Relaxed structures: Fddd Sc2Se3(001) on Fm-3m NaI(100)

3 cells of Sc2Se3(001) on 6 of NaI(100), with [110] along [001]; the film is strained by +1.8% and −4.0% in the plane and +0.6% along its normal. The learned potential PET-MAD placed the film on the substrate, for up to three pairs of terminations. DFT then relaxed up to 6 Å on each side of the interface, with the rest of the substrate held and the rest of the film rigid, and the same atoms of each slab alone.

The interface (36 I, 36 Na, 48 Sc and 72 Se atoms), relaxed in r2SCAN+rVV10:
192
Lattice="4.512 4.512 0 -13.5359 13.5359 0 0 0 53.76" pbc="T T F"
I -4.506 4.511 6.802
I 0.006 4.511 6.802
I -9.018 9.023 6.802
I -4.506 9.023 6.802
I -13.53 13.535 6.802
I -9.018 13.535 6.802
Na -2.249 2.256 6.975
Na -6.761 6.768 6.975
Na -2.249 6.768 6.975
Na -11.272 11.28 6.975
Na -6.761 11.28 6.975
Na -11.273 15.792 6.975
Na -4.5 4.517 10.011
Na 0.012 4.517 10.011
Na -9.012 9.028 10.011
Na -4.5 9.028 10.011
Na -13.524 13.54 10.011
Na -9.012 13.54 10.011
I -2.253 2.257 10.077
I 2.259 2.257 10.077
I -6.765 6.769 10.077
I -2.253 6.769 10.077
I -11.277 11.281 10.077
I -6.765 11.281 10.077
I 0 0 13.234
Na -2.256 2.256 13.234
Na 2.256 2.256 13.234
I -4.512 4.512 13.234
I 0 4.512 13.234
Na -6.768 6.768 13.234
Na -2.256 6.768 13.234
I -9.024 9.024 13.234
I -4.512 9.024 13.234
Na -11.28 11.28 13.234
Na -6.768 11.28 13.234
I -9.024 13.536 13.234
Na 0 0 16.425
I -2.256 2.256 16.425
I 2.256 2.256 16.425
Na -4.512 4.512 16.425
Na 0 4.512 16.425
I -6.768 6.768 16.425
I -2.256 6.768 16.425
Na -9.024 9.024 16.425
Na -4.512 9.024 16.425
I -11.28 11.28 16.425
I -6.768 11.28 16.425
Na -9.024 13.536 16.425
I -4.579 8.899 19.492
I -8.932 9.151 19.486
Na -2.311 11.153 19.461
Na -6.686 11.407 19.467
Na -2.41 6.653 19.634
Na -11.114 11.377 19.642
I -0.052 8.81 19.708
I -8.962 13.733 19.707
Na 2.327 2.364 19.764
I -0.099 4.427 19.792
Na 2.192 6.641 19.776
I -13.428 13.599 19.788
I -2.454 11.015 22.43
I -6.517 11.571 22.44
Na -4.883 8.98 22.594
Na -8.587 9.098 22.58
Na -0.38 4.367 22.974
Na -13.146 13.65 22.962
I -2.924 6.53 23.076
Na -0.455 8.659 23.124
I -10.582 11.482 23.103
Na -8.551 13.873 23.102
I 2.029 6.472 23.222
I -11.021 16.023 23.218
Se -0.306 4.102 25.826
Sc 2.286 4.433 25.821
Se -6.149 7.121 25.839
Se -7.324 10.744 25.824
Se -13.169 13.785 25.822
Se -1.012 7.868 25.907
Se -7.948 14.522 25.902
Sc -3.58 7.373 26.017
Sc -9.896 10.514 26.009
Sc 0.032 2.174 27.651
Sc -0.658 5.957 27.722
Se 1.949 6.29 27.677
Sc -6.737 8.937 27.673
Se -4.054 9.329 27.703
Sc -1.444 9.745 27.721
Sc -7.513 12.642 27.71
Se -4.908 13.064 27.696
Se -10.908 16.106 27.671
Sc -8.302 16.438 27.717
Se -3.289 5.545 27.792
Se -10.181 12.333 27.789
Se -0.326 4.018 29.609
Sc 2.29 4.427 29.645
Se -6.33 7.067 29.647
Se -1.075 7.864 29.645
Se -7.142 10.812 29.642
Se -13.142 13.862 29.607
Se -7.884 14.523 29.636
Sc -3.701 7.456 29.684
Sc -9.77 10.42 29.68
Sc 0.033 2.173 31.568
Se -3.355 5.588 31.593
Se 1.914 6.274 31.591
Se -4.102 9.282 31.591
Sc -1.471 9.693 31.568
Se -10.118 12.29 31.591
Sc -7.487 12.701 31.568
Se -4.859 13.108 31.593
Se -10.875 16.116 31.593
Sc -2.976 3.674 33.467
Se -0.324 4.028 33.498
Sc 2.289 4.43 33.513
Se -6.34 7.036 33.498
Sc -3.727 7.438 33.513
Se -1.116 7.837 33.498
Sc -9.743 10.446 33.513
Se -7.132 10.845 33.498
Sc -4.48 11.194 33.467
Se -13.148 13.853 33.498
Sc -10.496 14.202 33.467
Se -7.844 14.556 33.498
Sc 0.033 2.173 35.438
Se -3.329 5.536 35.388
Se 1.888 6.328 35.386
Se -4.128 9.336 35.386
Sc -1.471 9.693 35.438
Se -10.144 12.344 35.386
Sc -7.487 12.701 35.438
Se -4.833 13.056 35.388
Se -10.849 16.064 35.388
Sc -2.976 3.677 37.333
Sc -4.48 11.197 37.333
Sc -10.496 14.204 37.333
Se -0.321 4.032 37.385
Se -6.337 7.04 37.385
Se -1.12 7.835 37.386
Se -7.136 10.843 37.386
Se -13.152 13.851 37.386
Se -7.84 14.56 37.385
Sc 0.031 2.171 39.307
Se -3.332 5.532 39.273
Sc -0.719 5.935 39.258
Se 1.892 6.334 39.272
Sc -6.735 8.943 39.258
Se -4.124 9.342 39.272
Sc -1.472 9.691 39.307
Se -10.14 12.35 39.272
Sc -7.488 12.699 39.307
Se -4.836 13.052 39.273
Se -10.852 16.06 39.273
Sc -8.239 16.463 39.258
Sc -2.976 3.676 41.203
Se -0.347 4.084 41.178
Se -6.363 7.092 41.178
Se -1.094 7.781 41.182
Se -7.11 10.789 41.182
Sc -4.48 11.196 41.203
Se -13.126 13.797 41.182
Sc -10.496 14.204 41.203
Se -7.866 14.612 41.178
Sc -0.722 5.932 43.063
Sc -6.738 8.94 43.063
Sc -8.242 16.46 43.063
Se -3.339 5.534 43.154
Se 1.898 6.328 43.159
Se -4.118 9.336 43.159
Se -10.134 12.344 43.159
Se -4.843 13.053 43.154
Se -10.859 16.061 43.154
Se -0.346 4.004 44.975
Se -6.362 7.012 44.975
Se -1.101 7.865 44.972
Se -7.116 10.873 44.972
Se -13.133 13.881 44.972
Se -7.866 14.532 44.975
Sc -2.978 3.679 45.112
Sc 2.283 4.431 45.133
Sc -3.733 7.439 45.133
Sc -9.749 10.447 45.133
Sc -4.482 11.199 45.112
Sc -10.498 14.207 45.112
Sc -0.725 5.936 46.628
Sc -6.741 8.944 46.628
Sc -8.245 16.464 46.628
Se -3.235 5.577 46.997
Se 1.785 6.285 46.999
Se -4.231 9.293 46.999
Se -10.247 12.301 46.999
Se -4.739 13.097 46.997
Se -10.755 16.105 46.997

The strained slab of Fddd Sc2Se3(001) alone (48 Sc and 72 Se atoms), relaxed in r2SCAN+rVV10:
120
Lattice="4.512 4.512 0 -13.5359 13.5359 0 0 0 34.56" pbc="T T F"
Se -0.217 4.072 6.668
Se -6.234 7.08 6.668
Se -1.209 7.783 6.667
Se -7.225 10.791 6.667
Se -13.241 13.799 6.668
Se -7.738 14.6 6.668
Sc 2.295 4.424 7.006
Sc -3.721 7.432 7.005
Sc -9.738 10.441 7.005
Sc -0.714 5.93 8.531
Sc -6.73 8.938 8.531
Sc -8.234 16.458 8.533
Sc 0.039 2.169 8.557
Sc -1.465 9.689 8.557
Sc -7.481 12.697 8.557
Se -3.345 5.516 8.675
Se 1.919 6.337 8.676
Se -4.096 9.345 8.676
Se -10.112 12.354 8.677
Se -4.849 13.037 8.675
Se -10.865 16.044 8.675
Se -0.326 4.017 10.503
Se -6.342 7.025 10.503
Se -1.097 7.837 10.502
Se -7.113 10.845 10.502
Se -13.129 13.853 10.502
Se -7.846 14.545 10.503
Sc 2.297 4.422 10.598
Sc -3.719 7.43 10.598
Sc -9.735 10.438 10.598
Sc 0.043 2.169 12.462
Se -3.345 5.583 12.487
Se 1.924 6.27 12.485
Se -4.092 9.278 12.485
Sc -1.461 9.689 12.462
Se -10.108 12.286 12.485
Sc -7.477 12.697 12.462
Se -4.849 13.103 12.487
Se -10.865 16.111 12.487
Sc -2.966 3.67 14.36
Se -0.314 4.024 14.392
Sc 2.299 4.426 14.407
Se -6.33 7.032 14.392
Sc -3.717 7.434 14.407
Se -1.106 7.833 14.392
Sc -9.733 10.441 14.407
Se -7.122 10.841 14.392
Sc -4.47 11.19 14.36
Se -13.137 13.849 14.392
Sc -10.486 14.198 14.36
Se -7.834 14.552 14.392
Sc 0.043 2.169 16.332
Se -3.319 5.532 16.282
Se 1.898 6.324 16.279
Se -4.118 9.332 16.279
Sc -1.461 9.689 16.332
Se -10.134 12.34 16.279
Sc -7.477 12.697 16.332
Se -4.823 13.052 16.282
Se -10.839 16.06 16.282
Sc -2.966 3.672 18.227
Sc -4.47 11.192 18.227
Sc -10.486 14.2 18.227
Se -0.31 4.028 18.279
Se -6.326 7.036 18.279
Se -1.11 7.83 18.28
Se -7.126 10.838 18.28
Se -13.142 13.846 18.28
Se -7.83 14.556 18.279
Sc 0.041 2.166 20.201
Se -3.322 5.527 20.167
Sc -0.71 5.931 20.152
Se 1.902 6.33 20.166
Sc -6.725 8.939 20.152
Se -4.114 9.338 20.166
Sc -1.463 9.686 20.201
Se -10.13 12.346 20.166
Sc -7.478 12.694 20.201
Se -4.826 13.047 20.167
Se -10.842 16.055 20.167
Sc -8.229 16.459 20.152
Sc -2.966 3.672 22.097
Se -0.337 4.08 22.072
Se -6.353 7.088 22.072
Se -1.084 7.777 22.076
Se -7.1 10.785 22.076
Sc -4.47 11.192 22.097
Se -13.116 13.793 22.076
Sc -10.486 14.2 22.097
Se -7.856 14.608 22.072
Se -3.329 5.529 24.048
Sc -0.712 5.928 23.957
Sc -6.728 8.936 23.957
Se -4.833 13.049 24.048
Se -10.849 16.057 24.048
Sc -8.232 16.456 23.957
Se 1.908 6.323 24.052
Se -4.108 9.331 24.052
Se -10.124 12.339 24.052
Se -0.336 4 25.869
Se -6.352 7.008 25.869
Se -1.091 7.861 25.866
Se -7.106 10.869 25.866
Se -13.123 13.877 25.866
Se -7.856 14.527 25.869
Sc -2.968 3.675 26.006
Sc 2.293 4.427 26.027
Sc -3.723 7.435 26.027
Sc -9.739 10.443 26.027
Sc -4.472 11.195 26.006
Sc -10.488 14.203 26.006
Sc -0.715 5.932 27.522
Sc -6.731 8.94 27.522
Sc -8.235 16.46 27.522
Se -3.225 5.573 27.891
Se 1.795 6.28 27.893
Se -4.221 9.289 27.893
Se -10.237 12.296 27.893
Se -4.729 13.093 27.891
Se -10.745 16.101 27.891
